Relaxed point defects in Na8Mg9Al6SiP16 (P1)

Each is one defect in a periodic cell, named by the atoms that it adds and removes. Nearby atoms may have rearranged, and its site needn't be the most stable one. Unless it was free, the lattice is the bulk crystal's, which may come from another functional.

Si in place of one Al atom (Al23Mg36Na32P64Si5, charge +1), relaxed in r2SCAN:
160
Lattice="-0.0341 -0.0251 14.2451 -0.0082 -16.516 0.016 14.13 8.2529 7.1073" pbc="T T T"
P 0.539 -11.284 1.897
P 0.49 -15.507 2.015
P 0.485 -7.366 2.004
P 0.664 -2.975 1.96
P 4.09 -13.452 2.077
P 3.954 -5.081 2.052
Mg 2.926 0.936 2.541
Mg 2.967 -11.284 2.557
Mg 2.924 -7.297 2.584
Al 2.941 -3.062 2.707
Si 4.084 -13.453 4.383
Al 0.521 -7.221 4.442
Al 7.636 -7.115 4.448
Al 7.599 1.032 4.42
Al 0.543 -15.369 4.455
Mg 0.648 -11.452 4.524
Mg 4.16 -9.28 4.537
Al 4.052 -5.215 4.494
Mg 7.724 -3.182 4.494
Mg 7.623 -11.38 4.584
Mg 0.543 -3.13 4.578
Mg 4.14 -0.987 4.567
P 6.616 -9.14 5.141
P 6.594 -0.982 5.12
P 6.285 2.974 5.142
P 3.118 -11.571 5.194
P 2.805 -7.143 5.229
P 9.982 -7.022 5.169
P 6.366 -5.239 5.221
P 10.193 -3.308 5.175
P 2.999 -3.185 5.179
P 9.882 1.117 5.21
P 2.904 1.229 5.165
P 10.083 5.072 5.166
Na 8.835 -5.151 7.122
Na 5.349 -3.069 7.075
Na 1.704 -1.056 7.126
Na 8.883 -1.047 7.089
Na 5.266 1.046 7.121
Na 12.373 0.987 7.137
Na 8.798 3.107 7.149
Na 12.425 5.21 7.105
Na 1.755 -13.395 7.164
Na 5.265 -11.392 7.184
Na 1.769 -9.291 7.152
Na 8.812 -9.319 7.167
Na 5.285 -7.286 7.15
Na 12.329 -7.231 7.174
Na 1.715 -5.175 7.197
Na 12.337 -3.131 7.184
P 7.6 -11.313 9.017
P 11.348 -9.282 9.023
P 0.571 -3.021 9.013
P 0.506 -15.65 9.14
P 0.663 -11.246 9.092
P 4.161 -9.439 9.094
P 7.538 -7.372 9.125
P 0.502 -7.269 9.13
P 7.676 -2.889 9.124
P 11.236 -1.167 9.092
P 4.407 -1.041 9.071
P 3.941 -13.356 9.178
P 4.08 -5.211 9.185
P 10.952 -5.054 9.174
P 7.531 0.893 9.162
P 11.119 3.041 9.179
Mg 13.564 3.111 9.63
Mg 2.919 -7.347 9.677
Mg 9.973 -7.3 9.707
Mg 6.491 -5.147 9.662
Mg 13.417 -5.093 9.691
Mg 2.982 -3.053 9.694
Mg 9.996 0.901 9.686
Mg 2.94 0.958 9.725
Mg 6.365 3.143 9.704
Mg 10.032 5.227 9.66
Al 2.929 -11.331 9.844
Al 6.451 -9.4 9.788
Al 13.544 -1.128 9.783
Si 6.525 -1.022 9.838
Al 13.587 7.244 9.77
Al 10.002 -3.025 9.871
Si 4.071 -5.213 11.497
Si 11.139 3.065 11.489
Al 0.5 -15.506 11.582
Al 4.03 -13.485 11.627
Mg 7.711 -11.45 11.646
Al 7.581 -7.245 11.564
Al 0.546 -7.126 11.57
Al 11.09 -5.224 11.623
Mg 0.636 -3.196 11.646
Al 7.648 1.174 11.61
Mg 0.529 -11.401 11.713
Mg 4.125 -9.262 11.721
Mg 11.214 -9.282 11.656
Mg 4.113 -1.041 11.712
Mg 11.22 -0.988 11.729
Mg 7.616 -3.186 11.758
P 6.61 -0.902 12.162
P 13.672 7.369 12.236
P 2.986 -11.47 12.31
P 6.58 -9.258 12.256
P 2.896 -7.035 12.298
P 6.256 -5.306 12.286
P 13.398 -5.249 12.338
P 3.108 -3.327 12.318
P 10.057 -3.185 12.319
P 13.663 -0.99 12.251
P 9.967 1.227 12.302
P 6.352 3.005 12.35
P 13.322 2.972 12.265
P 10.182 4.946 12.299
P 9.857 -7.155 12.355
P 2.801 1.097 12.353
Na 1.681 -13.44 14.338
Na 5.332 -11.314 14.272
Na 1.726 -9.341 14.294
Na 8.827 -9.305 14.281
Na 5.257 -7.255 14.309
Na 12.358 -7.293 14.28
Na 1.735 -5.157 14.288
Na 8.781 -5.207 14.348
Na 5.221 -3.205 14.338
Na 12.431 -3.062 14.255
Na 8.856 -1.073 14.305
Na 1.72 -1.041 14.286
Na 5.245 1.008 14.297
Na 12.354 1.025 14.302
Na 8.841 3.148 14.283
Na 12.331 5.118 14.309
P 7.589 -3.044 16.107
P 11.352 -1.041 16.134
P 7.716 -11.251 16.211
P 11.232 -9.441 16.219
P 4.269 -9.304 16.151
P 4.14 -1.186 16.191
P 7.532 0.865 16.219
P 7.555 -7.282 16.252
P 11.147 -5.221 16.309
P 11.014 3.165 16.28
Mg 9.98 -7.352 16.798
Mg 13.578 -5.162 16.768
Mg 6.36 -5.124 16.816
Mg 10.021 -3.052 16.781
Mg 9.975 0.948 16.808
Mg 6.498 3.102 16.756
Mg 13.452 3.151 16.807
Al 6.5 -9.291 16.916
Al 6.441 -1.147 16.889
Al 13.582 -1.028 16.9
Al 9.999 5.18 16.948
Al 13.533 7.116 16.9
Si 11.135 -5.222 18.616
Al 11.102 3.025 18.723
Mg 11.18 -9.267 18.842
Mg 11.209 -1.042 18.76
P 13.322 -5.306 19.403
P 13.663 -0.901 19.369
P 13.641 7.253 19.369
P 13.41 2.996 19.454

Mg in place of one Al atom (Al23Mg37Na32P64Si4, charge -1), relaxed in r2SCAN:
160
Lattice="-0.0341 -0.0251 14.2451 -0.0082 -16.516 0.016 14.13 8.2529 7.1073" pbc="T T T"
P 0.527 -11.279 1.888
P 0.515 -15.518 2.019
P 0.487 -7.373 2.003
P 3.953 -5.076 2.048
P 0.667 -2.974 1.957
P 4.08 -13.428 2.092
Mg 2.947 -11.272 2.569
Mg 2.926 -7.294 2.586
Mg 2.958 0.942 2.567
Al 2.943 -3.053 2.718
Si 4.054 -13.392 4.412
Al 0.513 -7.229 4.443
Al 7.627 -7.125 4.44
Al 0.567 -15.369 4.464
Mg 0.612 -11.435 4.521
Mg 4.157 -9.278 4.542
Al 4.045 -5.223 4.493
Mg 7.702 -3.209 4.52
Mg 7.608 1.04 4.535
Mg 7.602 -11.393 4.596
Mg 0.536 -3.136 4.578
Mg 4.141 -1.014 4.603
P 6.618 -9.142 5.137
P 3.045 -11.516 5.202
P 2.795 -7.151 5.23
P 9.979 -7.029 5.167
P 6.353 -5.279 5.221
P 10.199 -3.313 5.18
P 2.97 -3.216 5.182
P 6.544 -1.102 5.172
P 2.904 1.244 5.177
P 6.187 3.083 5.193
P 10.083 5.055 5.17
P 10.04 1.104 5.28
Na 8.833 -5.129 7.141
Na 5.362 -3.061 7.093
Na 8.836 -1.031 7.093
Na 5.297 0.997 7.117
Na 12.372 0.981 7.122
Na 12.43 5.198 7.106
Na 1.756 -13.39 7.162
Na 5.256 -11.401 7.179
Na 1.761 -9.298 7.152
Na 8.814 -9.331 7.161
Na 5.289 -7.288 7.154
Na 12.35 -7.233 7.173
Na 1.708 -5.172 7.197
Na 12.328 -3.148 7.18
Na 1.755 -1.07 7.158
Na 8.801 3.075 7.158
P 7.607 -11.291 9.017
P 11.358 -9.29 9.022
P 0.544 -3.031 9.006
P 4.292 -1.035 9.011
P 0.469 -15.643 9.133
P 0.664 -11.253 9.091
P 4.167 -9.438 9.098
P 7.544 -7.384 9.126
P 0.505 -7.273 9.132
P 7.737 -2.991 9.075
P 11.229 -1.18 9.082
P 7.57 0.986 9.107
P 3.934 -13.352 9.172
P 4.085 -5.208 9.184
P 11.009 -5.094 9.166
P 11.154 3.055 9.174
Mg 6.515 -5.149 9.645
Mg 9.992 0.92 9.642
Mg 13.581 3.112 9.631
Mg 2.927 -7.342 9.68
Mg 9.98 -7.309 9.703
Mg 13.447 -5.11 9.693
Mg 2.969 -3.038 9.664
Mg 2.916 0.948 9.687
Mg 6.38 3.146 9.668
Mg 10.034 5.218 9.659
Al 2.934 -11.337 9.845
Al 6.462 -9.4 9.794
Al 10.003 -3.073 9.833
Al 13.517 -1.128 9.775
Al 6.524 -1.026 9.768
Al 13.597 7.245 9.771
Si 4.085 -5.205 11.495
Al 7.619 1.132 11.548
Si 11.142 3.048 11.478
Al 0.503 -15.501 11.571
Al 4.038 -13.493 11.613
Mg 7.701 -11.466 11.641
Al 7.575 -7.243 11.565
Al 0.569 -7.126 11.576
Al 11.103 -5.229 11.612
Mg 0.66 -3.189 11.635
Mg 4.157 -1.03 11.64
Mg 0.544 -11.411 11.712
Mg 4.13 -9.267 11.724
Mg 11.215 -9.295 11.656
Mg 7.607 -3.14 11.697
Mg 11.183 -0.994 11.703
P 13.63 -0.982 12.248
P 6.606 -0.898 12.229
P 13.677 7.369 12.239
P 2.993 -11.474 12.312
P 6.583 -9.261 12.266
P 9.858 -7.16 12.349
P 2.914 -7.036 12.298
P 6.268 -5.296 12.28
P 13.403 -5.255 12.341
P 3.127 -3.317 12.304
P 10.056 -3.205 12.301
P 2.797 1.095 12.337
P 9.961 1.224 12.269
P 6.346 2.996 12.318
P 13.325 2.966 12.265
P 10.178 4.931 12.298
Na 12.406 -3.049 14.249
Na 1.71 -13.449 14.34
Na 5.342 -11.357 14.284
Na 1.743 -9.343 14.296
Na 8.827 -9.318 14.284
Na 12.342 -7.292 14.274
Na 5.262 -7.246 14.306
Na 8.765 -5.175 14.335
Na 1.749 -5.141 14.279
Na 5.259 -3.126 14.324
Na 1.765 -1.041 14.282
Na 8.774 -1.049 14.3
Na 5.307 0.958 14.285
Na 12.302 1.022 14.305
Na 8.799 3.064 14.296
Na 12.317 5.087 14.304
P 7.588 -3.054 16.136
P 11.357 -1.042 16.15
P 7.712 -11.275 16.219
P 11.217 -9.451 16.215
P 4.271 -9.304 16.153
P 7.554 -7.293 16.242
P 4.144 -1.186 16.224
P 7.536 0.85 16.155
P 11.134 -5.218 16.306
P 11.016 3.146 16.298
Mg 9.978 -7.354 16.795
Mg 13.561 -5.159 16.764
Mg 6.361 -5.126 16.818
Mg 10.007 -3.04 16.798
Mg 6.494 3.042 16.807
Mg 13.449 3.147 16.817
Al 6.509 -9.308 16.914
Al 6.468 -1.122 16.948
Al 13.585 -1.035 16.907
Mg 9.937 0.936 16.871
Al 13.519 7.113 16.889
Al 9.994 5.155 16.956
Si 11.125 -5.218 18.615
Mg 11.173 -9.283 18.839
Mg 11.244 -1.035 18.789
Al 11.144 2.996 18.756
P 13.318 -5.307 19.397
P 13.709 -0.911 19.372
P 13.643 7.253 19.361
P 13.466 3.012 19.458

Al in place of one Si atom (Al25Mg36Na32P64Si3, charge -1), relaxed in r2SCAN:
160
Lattice="-0.0341 -0.0251 14.2451 -0.0082 -16.516 0.016 14.13 8.2529 7.1073" pbc="T T T"
P 0.553 -11.275 1.887
P 0.515 -15.515 2.009
P 0.487 -7.367 1.996
P 3.954 -5.076 2.034
P 0.678 -2.974 1.955
Mg 2.976 -11.276 2.547
Mg 2.944 0.931 2.538
Mg 2.924 -7.292 2.566
Al 2.951 -3.056 2.704
Si 4.083 -13.449 4.377
Al 0.522 -7.223 4.432
Al 7.627 -7.109 4.436
Al 7.592 1.038 4.43
Al 0.569 -15.37 4.452
Mg 0.657 -11.44 4.518
Mg 4.16 -9.269 4.531
Al 4.052 -5.218 4.478
Mg 7.708 -3.185 4.504
Mg 7.614 -11.38 4.586
Mg 0.555 -3.134 4.576
Mg 4.148 -0.99 4.586
P 6.613 -9.134 5.137
P 6.599 -0.98 5.131
P 6.276 2.982 5.148
P 3.124 -11.562 5.186
P 2.802 -7.144 5.21
P 9.966 -7.014 5.167
P 6.357 -5.245 5.204
P 10.172 -3.312 5.175
P 3.005 -3.194 5.165
P 9.873 1.118 5.215
P 2.918 1.234 5.162
P 10.072 5.069 5.168
Na 8.84 -1.043 7.149
Na 12.366 0.98 7.136
Na 12.425 5.208 7.102
Na 1.758 -13.396 7.165
Na 5.255 -11.379 7.202
Na 1.769 -9.256 7.183
Na 8.794 -9.302 7.18
Na 5.259 -7.209 7.185
Na 12.333 -7.229 7.174
Na 1.783 -5.17 7.235
Na 8.803 -5.133 7.18
Na 5.314 -3.122 7.162
Na 12.329 -3.139 7.172
Na 1.775 -1.097 7.185
Na 5.277 1.019 7.175
Na 8.783 3.089 7.195
P 7.6 -11.282 9.017
P 11.367 -9.292 9.02
P 0.535 -3.031 9.025
P 4.288 -1.032 9.024
P 0.465 -15.639 9.136
P 0.653 -11.242 9.093
P 4.157 -9.415 9.105
P 7.557 -7.368 9.139
P 0.495 -7.281 9.149
P 4.081 -5.194 9.098
P 7.735 -2.988 9.091
P 11.239 -1.169 9.082
P 7.572 0.991 9.119
P 3.936 -13.341 9.171
P 11.022 -5.087 9.168
P 11.154 3.058 9.172
Mg 13.586 3.117 9.624
Mg 2.931 -7.295 9.722
Mg 9.993 -7.307 9.712
Mg 6.473 -5.151 9.697
Mg 13.458 -5.099 9.689
Mg 2.972 -3.059 9.721
Mg 9.995 0.924 9.665
Mg 2.914 0.955 9.699
Mg 6.381 3.155 9.688
Mg 10.032 5.226 9.658
Al 2.931 -11.318 9.844
Al 6.456 -9.373 9.794
Al 10.009 -3.068 9.837
Al 13.537 -1.127 9.771
Al 6.519 -1.027 9.785
Al 13.609 7.241 9.765
Si 11.152 3.057 11.481
Al 0.49 -15.493 11.575
Al 4.024 -13.48 11.618
Mg 7.699 -11.445 11.641
Al 0.54 -7.17 11.604
Al 7.613 -7.212 11.59
Al 4.065 -5.192 11.552
Al 11.125 -5.228 11.614
Al 7.619 1.134 11.56
Mg 0.523 -11.401 11.714
Mg 4.109 -9.256 11.733
Mg 11.241 -9.294 11.654
Mg 0.629 -3.172 11.661
Mg 7.635 -3.148 11.718
Mg 4.13 -1.016 11.667
Mg 11.212 -0.99 11.707
P 13.664 -0.988 12.245
P 13.702 7.37 12.239
P 2.978 -11.466 12.309
P 6.584 -9.24 12.257
P 2.827 -7.125 12.346
P 6.37 -5.291 12.324
P 13.432 -5.248 12.337
P 10.092 -3.194 12.301
P 6.608 -0.894 12.251
P 2.784 1.121 12.342
P 9.969 1.23 12.284
P 6.347 3.005 12.333
P 13.337 2.97 12.263
P 10.185 4.941 12.293
P 9.91 -7.174 12.353
P 3.05 -3.205 12.357
Na 5.342 -11.296 14.234
Na 1.737 -9.29 14.249
Na 1.772 -5.126 14.234
Na 12.419 -3.044 14.245
Na 1.786 -1.102 14.218
Na 1.698 -13.442 14.327
Na 8.821 -9.293 14.266
Na 12.352 -7.287 14.271
Na 5.242 -7.221 14.26
Na 8.73 -5.183 14.275
Na 5.237 -3.171 14.275
Na 8.8 -1.072 14.28
Na 5.278 0.965 14.262
Na 12.356 1.025 14.3
Na 8.832 3.13 14.265
Na 12.335 5.109 14.315
P 4.275 -9.299 16.143
P 7.58 -3.039 16.122
P 11.331 -1.041 16.129
P 7.71 -11.251 16.209
P 11.206 -9.44 16.211
P 7.546 -7.281 16.239
P 4.152 -1.184 16.208
P 7.528 0.873 16.237
P 4.059 -13.472 16.313
P 11.131 -5.213 16.301
P 11.009 3.162 16.283
Mg 9.967 -7.342 16.787
Mg 13.56 -5.154 16.766
Mg 6.356 -5.118 16.802
Mg 9.999 -3.051 16.779
Mg 9.965 0.951 16.813
Mg 6.494 3.103 16.758
Mg 13.453 3.138 16.825
Al 6.499 -9.288 16.911
Al 6.443 -1.142 16.902
Al 13.559 -1.031 16.911
Al 9.99 5.176 16.948
Al 13.511 7.116 16.898
Si 11.116 -5.213 18.611
Al 11.098 3.02 18.73
Mg 11.156 -9.259 18.835
Mg 11.17 -1.052 18.762
P 13.301 -5.299 19.397
P 13.604 -0.931 19.376
P 13.607 7.274 19.365
P 13.4 2.984 19.461
